Relaxed structures: P63mc InN(11-20) on C2/c V2Se9(110)

2 cells of InN(11-20) on 1 of V2Se9(110), with [1-10-1] along [001]; the film is strained by −2.3% and −2.8% in the plane and +2.6% along its normal. The learned potential PET-MAD placed the film on the substrate, for up to three pairs of terminations. DFT then relaxed up to 6 Å on each side of the interface, with the rest of the substrate held and the rest of the film rigid, and the same atoms of each slab alone.

The strained slab of P63mc InN(11-20) alone (52 In and 52 N atoms), relaxed in r2SCAN+rVV10:
104
Lattice="8.1498 0 0 -0.5548 8.178 0 0 0 35.84" pbc="T T F"
N 4.981 1.776 6.973
N 0.316 2.338 6.972
N 0.628 5.865 6.973
N 4.114 6.427 6.972
In 3.77 0.117 7.195
In 6.904 1.005 7.196
In 7.567 4.206 7.195
In 2.552 5.094 7.196
N 2.429 0.308 8.846
In 1.394 2.17 8.809
In 4.747 2.845 8.808
N 2.827 3.766 8.846
N 6.227 4.397 8.846
In 5.192 6.259 8.809
In 0.395 6.934 8.808
N 6.624 7.855 8.845
In 3.568 0.133 10.669
In 6.933 0.801 10.67
N 5.004 1.731 10.652
N 0.266 2.356 10.652
In 7.365 4.222 10.67
In 2.58 4.89 10.67
N 0.652 5.819 10.652
N 4.064 6.444 10.652
N 2.429 0.311 12.471
In 1.38 2.178 12.471
In 4.757 2.834 12.471
N 2.832 3.762 12.471
N 6.226 4.4 12.471
In 5.178 6.267 12.471
In 0.405 6.923 12.471
N 6.629 7.851 12.471
In 3.556 0.133 14.287
In 6.933 0.789 14.287
N 5.008 1.718 14.287
N 0.252 2.356 14.287
In 7.354 4.222 14.287
In 2.581 4.878 14.287
N 0.656 5.807 14.287
N 4.05 6.445 14.287
N 2.429 0.311 16.104
In 1.38 2.178 16.104
In 4.757 2.834 16.104
N 2.832 3.762 16.104
N 6.226 4.4 16.104
In 5.178 6.267 16.104
In 0.405 6.923 16.104
N 6.629 7.851 16.104
In 3.556 0.133 17.92
In 6.933 0.789 17.92
N 5.008 1.718 17.92
N 0.252 2.356 17.92
In 7.354 4.222 17.92
In 2.581 4.878 17.92
N 0.656 5.807 17.92
N 4.05 6.445 17.92
N 2.429 0.311 19.736
In 1.38 2.178 19.737
In 4.757 2.834 19.736
N 2.832 3.762 19.736
N 6.226 4.4 19.736
In 5.178 6.267 19.737
In 0.405 6.923 19.736
N 6.629 7.851 19.736
In 3.556 0.133 21.553
In 6.933 0.789 21.553
N 5.008 1.718 21.553
N 0.252 2.356 21.553
In 7.354 4.222 21.553
In 2.581 4.878 21.553
N 0.656 5.807 21.553
N 4.05 6.445 21.553
N 2.429 0.311 23.369
In 1.38 2.178 23.37
In 4.757 2.834 23.369
N 2.832 3.762 23.369
N 6.226 4.4 23.369
In 5.178 6.267 23.37
In 0.405 6.923 23.369
N 6.629 7.851 23.369
In 3.569 0.132 25.162
In 6.932 0.803 25.16
N 5.004 1.731 25.193
N 0.266 2.356 25.193
In 7.367 4.221 25.162
In 2.58 4.892 25.16
N 0.652 5.82 25.193
N 4.064 6.445 25.193
N 2.43 0.304 26.988
In 1.397 2.164 27.033
In 4.74 2.849 27.031
N 2.822 3.767 26.988
N 6.227 4.393 26.988
In 5.195 6.253 27.033
In 0.388 6.938 27.031
N 6.62 7.856 26.988
In 3.787 0.108 28.615
In 6.894 1.021 28.616
In 7.585 4.197 28.615
In 2.541 5.11 28.616
N 4.97 1.774 28.866
N 0.313 2.328 28.867
N 0.618 5.863 28.866
N 4.11 6.417 28.867
